Relaxed structures from a DFT study of CH3CH2CH2C adsorbed on W(110)

They can include metastable forms and reference structures, such as a clean host or a free molecule. Learned potentials proposed many of the starting structures, and made any amorphous part.

A slab (C4H7W64), relaxed in rev-vdW-DF2 with the first 32 atoms held:
75
Lattice="10.9878 0 0 -3.6626 10.3594 0 0 0 25" pbc="T T F"
W 0 0 6
W 2.747 0 6
W 5.494 0 6
W 8.241 0 6
W -0.916 2.59 6
W 1.831 2.59 6
W 4.578 2.59 6
W 7.325 2.59 6
W -1.831 5.18 6
W 0.916 5.18 6
W 3.663 5.18 6
W 6.41 5.18 6
W -2.747 7.769 6
W 0 7.769 6
W 2.747 7.769 6
W 5.494 7.769 6
W 0.916 1.295 8.243
W 3.663 1.295 8.243
W 6.41 1.295 8.243
W 9.156 1.295 8.243
W 0 3.885 8.243
W 2.747 3.885 8.243
W 5.494 3.885 8.243
W 8.241 3.885 8.243
W -0.916 6.475 8.243
W 1.831 6.475 8.243
W 4.578 6.475 8.243
W 7.325 6.475 8.243
W -1.831 9.064 8.243
W 0.916 9.064 8.243
W 3.663 9.064 8.243
W 6.41 9.064 8.243
W 5.512 0.025 10.454
W 8.251 -0.001 10.49
W -0.912 2.58 10.49
W 1.831 2.59 10.492
W 4.573 2.599 10.49
W 7.326 2.591 10.491
W 0.905 5.182 10.499
W 3.648 5.19 10.496
W 6.399 5.18 10.491
W 9.14 5.157 10.461
W -2.741 7.76 10.501
W -0.001 7.769 10.484
W 2.741 7.779 10.499
W 5.494 7.769 10.492
W -3.648 10.348 10.495
W -0.904 10.356 10.499
W 6.406 1.291 12.642
W 8.242 3.886 12.645
W 0.931 1.27 12.653
W 3.659 1.306 12.655
W 9.163 1.289 12.658
W 0.004 3.869 12.656
W 2.731 3.91 12.657
W 5.486 3.889 12.659
W -0.954 6.419 12.677
W 1.789 6.5 12.709
W 4.547 6.48 12.657
W 7.308 6.471 12.658
W -1.796 9.034 12.712
W 0.953 9.113 12.679
W 3.675 9.064 12.656
W 6.437 9.057 12.655
C 0.027 7.758 13.957
C -0.09 7.68 15.472
H -1.782 9.024 15.501
H -0.624 6.755 15.766
H 0.919 7.606 15.919
H -0.239 9.798 15.875
C -0.83 8.886 16.061
C -1.137 8.73 17.547
H -1.773 7.85 17.73
H -1.66 9.613 17.94
H -0.211 8.6 18.128

A slab (C4H7W64), relaxed in rev-vdW-DF2 with the first 32 atoms held:
75
Lattice="10.9878 0 0 -3.6626 10.3594 0 0 0 25" pbc="T T F"
W 0 0 6
W 2.747 0 6
W 5.494 0 6
W 8.241 0 6
W -0.916 2.59 6
W 1.831 2.59 6
W 4.578 2.59 6
W 7.325 2.59 6
W -1.831 5.18 6
W 0.916 5.18 6
W 3.663 5.18 6
W 6.41 5.18 6
W -2.747 7.769 6
W 0 7.769 6
W 2.747 7.769 6
W 5.494 7.769 6
W 0.916 1.295 8.243
W 3.663 1.295 8.243
W 6.41 1.295 8.243
W 9.156 1.295 8.243
W 0 3.885 8.243
W 2.747 3.885 8.243
W 5.494 3.885 8.243
W 8.241 3.885 8.243
W -0.916 6.475 8.243
W 1.831 6.475 8.243
W 4.578 6.475 8.243
W 7.325 6.475 8.243
W -1.831 9.064 8.243
W 0.916 9.064 8.243
W 3.663 9.064 8.243
W 6.41 9.064 8.243
W 2.763 0.024 10.46
W -0.915 2.59 10.492
W 1.828 2.599 10.488
W 4.578 2.589 10.491
W 7.33 2.582 10.491
W 0.899 5.192 10.495
W 3.653 5.18 10.488
W 6.391 5.154 10.454
W 9.145 5.184 10.502
W -2.743 7.768 10.486
W -0.008 7.779 10.501
W 2.748 7.77 10.492
W 5.501 7.759 10.498
W 4.593 10.349 10.497
W -3.651 10.357 10.498
W 1.842 10.358 10.492
W 3.662 1.294 12.646
W -0.016 3.903 12.644
W 5.496 3.888 12.643
W 1.81 6.485 12.644
W 0.913 1.309 12.656
W 6.417 1.29 12.662
W 9.172 1.269 12.658
W 2.739 3.891 12.656
W 8.241 3.868 12.653
W 7.283 6.42 12.677
W -0.964 6.511 12.739
W 4.568 6.474 12.656
W 6.453 9.037 12.704
W -1.791 9.125 12.675
W 0.935 9.071 12.655
W 3.695 9.06 12.658
C 8.207 7.788 13.956
H -0.708 6.004 14.954
C -2.801 7.93 15.474
H 7.161 8.206 15.781
H -2.152 8.77 15.79
H 7.974 5.82 15.92
C -0.91 6.314 16.014
C 8.615 6.665 16.23
H -0.24 7.159 16.233
H -0.596 5.442 16.607
H 8.438 6.824 17.307

A slab (C4H7W64), relaxed in rev-vdW-DF2 with the first 32 atoms held:
75
Lattice="10.9878 0 0 -3.6626 10.3594 0 0 0 25" pbc="T T F"
W 0 0 6
W 2.747 0 6
W 5.494 0 6
W 8.241 0 6
W -0.916 2.59 6
W 1.831 2.59 6
W 4.578 2.59 6
W 7.325 2.59 6
W -1.831 5.18 6
W 0.916 5.18 6
W 3.663 5.18 6
W 6.41 5.18 6
W -2.747 7.769 6
W 0 7.769 6
W 2.747 7.769 6
W 5.494 7.769 6
W 0.916 1.295 8.243
W 3.663 1.295 8.243
W 6.41 1.295 8.243
W 9.156 1.295 8.243
W 0 3.885 8.243
W 2.747 3.885 8.243
W 5.494 3.885 8.243
W 8.241 3.885 8.243
W -0.916 6.475 8.243
W 1.831 6.475 8.243
W 4.578 6.475 8.243
W 7.325 6.475 8.243
W -1.831 9.064 8.243
W 0.916 9.064 8.243
W 3.663 9.064 8.243
W 6.41 9.064 8.243
W 2.748 0.001 10.492
W 8.24 0 10.492
W 10.983 0.009 10.49
W 1.82 2.59 10.491
W 4.563 2.568 10.462
W 7.315 2.592 10.499
W 10.057 2.6 10.496
W 0.916 5.179 10.492
W 3.668 5.17 10.5
W 6.41 5.181 10.486
W 9.15 5.19 10.499
W -2.729 7.794 10.453
W 0.011 7.768 10.489
W 2.761 7.759 10.495
W 5.505 7.767 10.499
W 1.835 10.35 10.49
W 3.663 1.296 12.646
W -1.832 9.062 12.637
W 0.908 1.3 12.659
W 6.413 1.278 12.656
W 9.139 1.321 12.657
W 5.453 3.828 12.677
W -0.031 3.89 12.657
W 2.729 3.881 12.657
W 8.199 3.909 12.708
W 4.612 6.444 12.709
W -0.904 6.475 12.655
W 1.86 6.467 12.655
W 7.362 6.522 12.687
W 3.677 9.039 12.654
W 0.923 9.058 12.658
W 6.404 9.077 12.652
C 6.427 5.177 13.959
H 6.99 7.746 15.334
C 6.286 5.024 15.471
H 4.742 6.54 15.543
H 5.688 4.122 15.698
H 7.284 4.847 15.914
C 5.631 6.242 16.141
C 6.568 7.43 16.307
H 6.049 8.3 16.733
H 7.417 7.177 16.961
H 5.237 5.937 17.125

A slab (C4H7W64), relaxed in rev-vdW-DF2 with the first 32 atoms held:
75
Lattice="10.9878 0 0 -3.6626 10.3594 0 0 0 25" pbc="T T F"
W 0 0 6
W 2.747 0 6
W 5.494 0 6
W 8.241 0 6
W -0.916 2.59 6
W 1.831 2.59 6
W 4.578 2.59 6
W 7.325 2.59 6
W -1.831 5.18 6
W 0.916 5.18 6
W 3.663 5.18 6
W 6.41 5.18 6
W -2.747 7.769 6
W 0 7.769 6
W 2.747 7.769 6
W 5.494 7.769 6
W 0.916 1.295 8.243
W 3.663 1.295 8.243
W 6.41 1.295 8.243
W 9.156 1.295 8.243
W 0 3.885 8.243
W 2.747 3.885 8.243
W 5.494 3.885 8.243
W 8.241 3.885 8.243
W -0.916 6.475 8.243
W 1.831 6.475 8.243
W 4.578 6.475 8.243
W 7.325 6.475 8.243
W -1.831 9.064 8.243
W 0.916 9.064 8.243
W 3.663 9.064 8.243
W 6.41 9.064 8.243
W 2.735 0.002 10.499
W 5.479 0.011 10.496
W 8.23 0.002 10.49
W -0.909 2.58 10.499
W 1.831 2.589 10.486
W 4.573 2.599 10.499
W 7.325 2.59 10.492
W -1.816 5.17 10.496
W 0.926 5.177 10.5
W 3.678 5.202 10.461
W 6.42 5.18 10.49
W -2.742 7.76 10.489
W 0.001 7.769 10.492
W 2.743 7.78 10.491
W 5.493 7.769 10.492
W 7.308 10.334 10.453
W 4.578 6.474 12.646
W 6.412 9.065 12.637
W 0.884 1.244 12.687
W 3.627 1.326 12.707
W 6.379 1.302 12.657
W 9.143 1.295 12.652
W 0.041 3.862 12.709
W 2.787 3.942 12.677
W 5.511 3.887 12.656
W 8.271 3.88 12.654
W -0.899 6.45 12.655
W 1.829 6.493 12.657
W 7.334 6.47 12.658
W -1.828 9.053 12.655
W 0.901 9.092 12.656
W 3.655 9.07 12.659
C 1.846 2.571 13.958
H -0.354 1.152 15.332
C 1.955 2.752 15.469
H 0 3.675 15.575
H 2.593 3.627 15.694
H 2.476 1.877 15.904
C 0.593 2.936 16.156
C -0.194 1.642 16.311
H 9.802 1.819 16.752
H 0.346 0.924 16.949
H 0.755 3.396 17.145
